Relaxed surfaces of AgSbBa2 (Fm-3m)

Miller indices refer to the conventional cell with roughly a = 8.4 Å. A slab's termination, or an adsorbate's site, needn't be the most stable one. Unless it was free, the lattice is the bulk crystal's, which may come from another functional.

A (111) slab (6 Ag, 12 Ba and 6 Sb atoms), relaxed in r2SCAN+rVV10:
24
Lattice="5.8399 0 0 0 10.1149 0 0 0 30.1047" pbc="T T F"
Ag 0 10.1 8.1
Ba 2.92 8.592 8.999
Ba 0 3.226 9.098
Sb 0 6.667 10.155
Sb 2.92 1.761 10.318
Ba 2.92 5.105 11.538
Ba 0 10.071 11.486
Ag 0 3.357 12.605
Ag 2.92 8.454 12.607
Ba 0 6.727 13.839
Ba 2.92 1.704 13.865
Sb 0 0 15.052
Sb 2.92 5.057 15.052
Ba 2.92 8.411 16.24
Ba 0 3.388 16.265
Ag 2.92 1.66 17.497
Ag 0 6.758 17.499
Ba 0 0.043 18.618
Ba 2.92 5.01 18.567
Sb 2.92 8.354 19.786
Sb 0 3.448 19.949
Ba 0 6.889 21.007
Ba 2.92 1.523 21.106
Ag 0 0.015 22.005

A (111) slab (3 Ag, 6 Ba and 3 Sb atoms), relaxed in r2SCAN+rVV10 with the first 4 atoms held:
12
Lattice="5.8399 0 0 -2.9199 5.0575 0 0 0 28.9126" pbc="T T F"
Ag 0 3.372 12.668
Ba 2.92 1.686 13.86
Sb 0 0 15.052
Ba 0 3.372 16.244
Ag 0 0 8.133
Ba 0 3.372 8.847
Sb 2.92 1.686 10.385
Ba 0 0 11.439
Ag 2.92 1.686 17.43
Ba 0 0 18.501
Sb 0 3.372 20.039
Ba 2.92 1.686 20.87

A (110) slab (5 Ag, 10 Ba and 5 Sb atoms), relaxed in r2SCAN+rVV10:
20
Lattice="5.8399 0 0 0 8.2588 0 0 0 27.4797" pbc="T T F"
Ba 2.92 2.113 7.923
Ba 2.92 6.146 7.923
Ag 0 0 8.024
Sb 0 4.129 7.964
Sb 2.92 0 10.785
Ba 0 2.061 10.832
Ag 2.92 4.129 10.763
Ba 0 6.198 10.832
Ag 0 0 13.74
Ba 2.92 2.054 13.74
Sb 0 4.129 13.74
Ba 2.92 6.205 13.74
Ba 0 2.061 16.648
Ba 0 6.198 16.648
Sb 2.92 0 16.695
Ag 2.92 4.129 16.716
Ag 0 0 19.456
Sb 0 4.129 19.516
Ba 2.92 2.113 19.556
Ba 2.92 6.146 19.556

A (331) slab (14 Ag, 28 Ba and 14 Sb atoms), relaxed in r2SCAN+rVV10:
56
Lattice="11.6797 0 0 2.9199 12.7277 0 0 0 29.0629" pbc="T T F"
Ag 2.921 12.69 8.039
Ba 5.728 10.884 8.412
Ba 11.791 10.885 8.414
Sb 8.761 8.974 8.825
Sb 2.92 8.782 8.907
Ba 5.882 6.874 9.304
Ba 11.636 6.863 9.283
Ag 8.756 4.708 9.925
Ag 2.928 4.778 9.892
Ba 11.699 2.555 10.157
Ba 5.822 2.657 10.278
Sb 2.993 0.653 10.817
Sb 8.686 0.68 10.798
Ba 2.911 11.436 11.265
Ba 8.769 11.353 11.383
Ag 5.809 9.436 11.607
Ag 11.712 9.421 11.611
Ba 8.761 7.408 12.109
Ba 2.921 7.375 12.15
Sb 11.658 5.337 12.51
Sb 5.863 5.342 12.563
Ba 8.777 3.338 13.143
Ba 2.902 3.369 13.123
Ag 5.832 1.384 13.55
Ag 11.691 1.363 13.565
Ba 5.849 12.074 14.135
Ba 11.672 12.085 14.136
Sb 2.915 10.083 14.482
Sb 8.765 10.013 14.581
Ba 5.83 8.023 14.928
Ba 11.687 8.011 14.927
Ag 2.928 5.985 15.513
Ag 8.749 6.006 15.498
Ba 5.858 4 15.94
Ba 11.663 4.031 15.92
Sb 2.897 2.027 16.5
Sb 8.782 2.031 16.553
Ba 8.758 12.722 16.912
Ba 2.919 12.688 16.954
Ag 5.87 10.66 17.456
Ag 11.648 10.675 17.452
Ba 2.911 8.743 17.68
Ba 8.769 8.66 17.798
Sb 5.767 6.716 18.246
Sb 11.753 6.689 18.265
Ba 2.937 4.712 18.785
Ba 8.74 4.814 18.906
Ag 11.684 2.661 19.138
Ag 5.832 2.591 19.171
Ba 2.878 0.494 19.759
Ba 8.804 0.505 19.78
Sb 2.919 11.123 20.238
Sb 8.76 11.315 20.155
Ba 11.568 9.211 20.649
Ba 5.952 9.212 20.651
Ag 8.759 7.406 21.024

A (321) slab (10 Ag, 20 Ba and 10 Sb atoms), relaxed in r2SCAN+rVV10:
40
Lattice="10.1149 0 0 3.3716 12.6155 0 0 0 25.7327" pbc="T T F"
Ba 4.969 9.82 7.812
Ag 9.864 0.436 7.931
Ba 8.17 3.71 7.978
Sb 6.398 6.634 8.196
Ba 3.2 5.965 8.968
Ba 10.114 12.214 8.969
Sb 11.935 9.211 9.062
Ag 5.093 2.827 9.172
Ba 8.663 8.366 10.023
Ba 1.771 2.023 10.1
Sb 6.864 11.57 10.112
Ag 10.215 5.12 10.25
Ag 5.203 8.094 10.848
Sb 8.414 1.848 11.038
Ba 6.644 4.981 11.393
Ba 3.434 11.246 11.384
Ag 10.076 10.798 12.222
Sb 3.208 4.491 12.262
Ba 11.936 7.762 12.318
Ba 5.068 1.417 12.372
Ba 9.979 3.952 13.414
Ba 6.733 10.298 13.36
Ag 1.725 0.916 13.511
Sb 8.593 7.223 13.471
Ba 8.366 0.469 14.349
Ba 5.157 6.733 14.339
Sb 3.387 9.866 14.695
Ag 6.598 3.62 14.885
Ag 11.7 6.594 15.482
Sb 4.937 0.144 15.62
Ba 10.03 9.691 15.632
Ba 3.137 3.348 15.71
Ag 6.708 8.887 16.561
Sb 9.981 2.503 16.67
Ba 8.601 5.75 16.765
Ba 5.059 12.116 16.764
Sb 5.402 5.08 17.537
Ba 3.631 8.005 17.755
Ag 12.051 11.278 17.802
Ba 6.832 1.895 17.921
